Monoclinic MgCuGaSe3 from first principles

This crystal was derived from MgAgGaSe3 (Cm; itself a constructed crystal) by replacing Ag by Cu.

How was it computed?
The geometry is from r2SCAN (our DFT code, 500 eV cutoff) under symmetry constraints. Single-point runs followed with G0W0@HSE06 (VASP).

Computing times, on virtual CPUs of a shared AMD EPYC server
Method | k-points | One run
r2SCAN (our DFT code) | 9×7×9 | 3.8 min on 1 CPU
r2SCAN+SOC (our DFT code) | 9×7×9 | 2.8 min on 4 CPUs
rMS-RPBEl (VASP) | 9×7×9 | not given
HSE06 (our DFT code) | 5×4×5 | 84 s on 2 CPUs
HISS (our DFT code) | 5×4×5 | 94 s on 2 CPUs
G0W0@HSE06 (VASP) | 3×3×3 | not given
evGW0@r2SCAN (VASP) | 3×3×3 | not given
One run is the wall time to compute the 6-atom cell from scratch, at fixed geometry with those k-points, plus any analysis of its bands, orbitals and charges, which differs between methods.

The G0W0@HSE06 gap is rough, as its basis and k-mesh aren't fully converged. For the thermal conductivity, force constants were fitted to randomly displaced supercells, with k-meshes of their own, for the phonons' Boltzmann equation with three-phonon, four-phonon and isotope scattering. The crystal is perfect, ordered and at its 0 K volume, and conduction and scattering by electrons are left out. With r2SCAN or PBEsol, half of about 90 measured crystals came within a fifth and nine in ten within a factor of 2, not counting the softest and most anharmonic, for which no value is given. A learned potential lacks long-range dipole forces, and is typically 10 to 25% from DFT.

Where are the atoms?
data_MgCuGaSe3
_symmetry_space_group_name_H-M 'Cm'
_symmetry_Int_Tables_number 8
_cell_length_a 13.385
_cell_length_b 4.032
_cell_length_c 5.735
_cell_angle_alpha 90
_cell_angle_beta 115.37
_cell_angle_gamma 90
loop_
_atom_site_label
_atom_site_fract_x
_atom_site_fract_y
_atom_site_fract_z
Mg1 0.3317 0 0.3299
Ga1 0.6592 0 0.6415
Se1 0.155 0 0.8927
Se2 0.5018 0 0.2363
Se3 0.8313 0 0.6022
Cu1 0.9989 0 0.0071

What does the calculation predict?
Property | r2SCAN | G0W0@HSE06
Band gap (eV) | 0.58 | 1.49
Formation energy (eV/atom) | −0.840 | n/a
Volume per atom (Å³) | 23.31 | n/a
Mean lattice thermal conductivity at 300 K (W/(m K)) | 5.82 | n/a

In r2SCAN the valence edge is mainly Se p and Cu d. The self-consistent evGW0@r2SCAN in the program VASP gives a band gap of 1.20 eV. LDA in the program GPAW disagrees on the band gap, giving 0.14 eV. Local-orbital PBEsol in the program CP2K has no result, as it failed a test of convergence.

What is known of its stability?
At 0 K, r2SCAN finds no imaginary vibration at the zone centre.